Computed properties of Sc2Ru3Sn (P-3m1)

The starting structure is a guess, made by putting other elements into another crystal's structure, and relaxing or resizing it with learned potentials.

Structure relaxed by r2SCAN in our DFT code. Also run on that structure: the hybrid HISS+SOC (our DFT code). Relaxed separately: the hybrid HSE06 (our DFT code) and PBEsol (our DFT code).

Computing times, on virtual CPUs of a shared AMD EPYC server
Method | k-points | One run
r2SCAN (our DFT code) | 10×10×7 | 55 s on 1 CPU
r2SCAN (VASP) | 10×10×7 | not given
PBEsol (our DFT code) | 10×10×7 | 34 s on 1 CPU
LAK (VASP) | 10×10×7 | not given
r2SCAN-L (VASP) | 10×10×7 | not given
HISS+SOC (our DFT code) | 10×10×7 | 2.7 min on 16 CPUs
HSE06 (our DFT code) | 10×10×7 | 64 s on 8 CPUs
RPA@r2SCAN (VASP) | n/a | not given
One run is the wall time to compute the 6-atom cell from scratch, at fixed geometry with those k-points, plus any analysis of its bands, orbitals and charges, which differs between methods. The RPA's time for a cell covers about twenty starts of its program, on the primitive cell and several k-meshes, which count as one run.

HSE06 tends to make a metal's bands too wide and its moments too large, so a GGA is often nearer to measurement. HISS+SOC tends to make a metal's bands too wide and its moments too large, so a GGA is often nearer to measurement. HISS is a doubly range-separated hybrid on PBE, with exact exchange only at middle range. The density of states is a broadened average over interpolated bands, and can be 20% or more from the value at the Fermi level itself.

data_Sc2Ru3Sn
_symmetry_space_group_name_H-M 'P-3m1'
_symmetry_Int_Tables_number 164
_cell_length_a 4.55
_cell_length_b 4.55
_cell_length_c 5.431
_cell_angle_alpha 90
_cell_angle_beta 90
_cell_angle_gamma 120
loop_
_atom_site_label
_atom_site_fract_x
_atom_site_fract_y
_atom_site_fract_z
Sc1 0.3333 0.6667 0.1696
Ru1 0 0 0
Ru2 0.6667 0.3333 0.3324
Sn1 0 0 0.5

At 0 K, PBEsol finds no imaginary vibration at the zone centre. The RPA's numerical error is about 5 meV per atom in a crystal with a clear gap and 15 in one without, or at times three times that, so it doesn't resolve smaller differences. In RPA@r2SCAN (VASP), at the r2SCAN geometry, this crystal's formation energy from the elements is −0.546 eV/atom.

Property | Method and value
Formation energy (eV/atom) | r2SCAN gives −0.569, HSE06 gives −0.715, PBEsol gives −0.511
Volume per atom (Å³) | r2SCAN gives 16.23, HSE06 gives 16.10, PBEsol gives 15.90
Bulk modulus (GPa) | PBEsol gives 177
Density of states at E_F (states/eV per atom) | r2SCAN gives 0.68, HSE06 gives 0.43, PBEsol gives 0.76, HISS+SOC gives 0.43
Shear modulus (GPa) | PBEsol gives 79
Debye temperature from elasticity (K) | PBEsol gives 394
Highest phonon at Γ (cm⁻¹) | PBEsol gives 261

It has no band gap in r2SCAN, and the states at the Fermi level are mainly Ru d. It has none in HISS+SOC or HSE06 either.